Relaxed surfaces of MgBe2S3 (Cmc21)

Miller indices refer to the conventional cell with roughly a = 10.8 Å, b = 6.2 Å, c = 5.9 Å. A slab's termination, or an adsorbate's site, needn't be the most stable one. Unless it was free, the lattice is the bulk crystal's, which may come from another functional.

A (100) slab (8 Be, 4 Mg and 12 S atoms), relaxed in r2SCAN+rVV10:
24
Lattice="5.8383 0 0 0 6.2932 0 0 0 23.854" pbc="T T F"
S 2.075 2.19 7.112
S 4.994 4.103 7.112
Be 0.183 2.49 7.699
Be 3.102 3.803 7.699
Mg 2.803 1.104 9.13
Mg 5.722 5.189 9.13
S 5.264 1.292 9.208
S 2.344 5.001 9.208
Be 5.809 2.139 11.098
Be 2.89 4.154 11.098
S 2.09 2.2 11.217
S 5.009 4.093 11.217
S 5.009 0.947 12.637
S 2.09 5.346 12.637
Be 2.89 1.008 12.756
Be 5.809 5.286 12.756
S 2.344 1.854 14.646
S 5.264 4.439 14.646
Mg 5.722 2.042 14.724
Mg 2.803 4.251 14.724
Be 3.102 0.657 16.155
Be 0.183 5.636 16.155
S 4.994 0.956 16.742
S 2.075 5.337 16.742

A (110) slab (8 Be, 4 Mg and 12 S atoms), relaxed in r2SCAN+rVV10 with the first 8 atoms held:
24
Lattice="5.8383 0 0 0 6.296 0 0 0 23.8239" pbc="T T F"
S 5.032 3.427 10.998
Be 2.919 3.613 11.011
Mg 5.775 5.746 11.063
S 2.382 5.659 11.213
S 2.113 2.497 12.611
Be 0 2.6 12.765
Be 2.919 0.562 12.883
S 5.032 0.666 13.038
S 2.118 5.672 7.112
S 5.029 3.777 7.527
Be 0.226 5.493 7.739
Be 3.058 4.064 7.822
S 5.304 0.647 8.982
Mg 2.854 0.559 9.081
Be 5.819 2.721 9.142
S 2.11 2.872 9.192
S 5.317 3.786 14.443
Mg 2.868 3.707 14.641
Be 5.786 5.855 14.692
S 2.096 6.029 14.66
Be 3.141 0.807 16.075
Mg 0.144 2.34 16.289
S 5.002 0.194 16.514
S 2.474 2.572 16.749

A (310) slab (16 Be, 8 Mg and 24 S atoms), relaxed in r2SCAN+rVV10:
48
Lattice="5.8383 0 0 0 10.9018 0 0 0 25.0808" pbc="T T F"
S 5.043 2.514 7.097
S 5.4 6.572 7.067
Mg 3.1 6.464 7.528
S 5.024 10.006 7.466
Be 3.195 2.591 7.739
Be 3.1 10.07 7.858
S 2.088 0.914 8.104
Be 5.737 0.915 8.224
Mg 5.739 4.498 8.267
Be 5.748 8.23 8.29
S 2.365 4.333 8.439
S 2.074 8.419 8.474
S 5.258 1.109 10.331
S 4.993 7.969 10.296
Be 2.893 8.122 10.437
Mg 2.811 0.966 10.48
Be 2.899 4.549 10.523
S 5.007 4.552 10.653
S 2.073 6.354 11.23
Be 5.789 6.365 11.395
Be 5.788 2.785 11.503
Mg 5.722 9.937 11.518
S 2.067 2.957 11.631
S 2.333 9.783 11.632
S 5.252 6.585 13.449
S 4.986 2.508 13.45
Be 2.868 2.68 13.578
Mg 2.803 6.43 13.562
Be 2.87 10.002 13.686
S 4.992 10.013 13.85
S 2.088 0.913 14.428
Be 5.818 0.917 14.558
Mg 5.73 4.5 14.601
Be 5.812 8.246 14.644
S 2.339 4.357 14.75
S 2.074 8.399 14.784
S 5.284 1.132 16.642
S 4.994 7.948 16.607
Mg 2.82 0.968 16.813
Be 2.829 8.138 16.791
Be 2.817 4.551 16.857
S 5.007 4.552 16.977
Be 0.18 6.297 17.223
Be 0.276 2.874 17.342
S 2.105 6.361 17.614
Mg 0.18 9.903 17.553
S 2.124 2.951 17.984
S 2.481 9.795 18.014

A (010) slab (16 Be, 8 Mg and 24 S atoms), relaxed in r2SCAN+rVV10:
48
Lattice="5.8383 0 0 0 10.9067 0 0 0 25.0446" pbc="T T F"
S 2.105 2.048 7.086
S 2.105 8.859 7.086
S 2.469 5.453 7.397
Mg 0.128 5.453 7.629
Be 0.272 1.833 7.736
Be 0.272 9.074 7.736
Mg 2.793 0 8.149
S 5.269 0 8.109
Be 2.829 3.592 8.29
Be 2.829 7.315 8.29
S 5.002 3.399 8.442
S 5.002 7.508 8.442
S 2.079 3.422 10.303
S 2.079 7.484 10.303
Be 5.815 3.58 10.416
Be 5.815 7.327 10.416
Mg 5.736 0 10.549
S 2.348 0 10.617
S 5.265 5.453 11.24
Mg 2.818 5.453 11.397
Be 2.867 1.869 11.487
Be 2.867 9.038 11.487
S 4.984 2.045 11.604
S 4.984 8.862 11.604
S 2.065 2.045 13.44
S 2.065 8.862 13.44
Be 5.786 1.869 13.558
Mg 5.737 5.453 13.648
Be 5.786 9.038 13.558
S 2.345 5.453 13.805
S 5.267 0 14.428
Mg 2.817 0 14.495
Be 2.895 3.58 14.628
Be 2.895 7.327 14.628
S 4.999 3.422 14.741
S 4.999 7.484 14.741
S 2.083 3.399 16.603
S 2.083 7.508 16.603
Be 5.748 3.592 16.755
Be 5.748 7.315 16.755
S 2.35 0 16.936
Mg 5.712 0 16.896
Be 3.191 1.833 17.309
Be 3.191 9.074 17.309
Mg 3.048 5.453 17.416
S 5.388 5.453 17.648
S 5.024 2.048 17.959
S 5.024 8.859 17.959
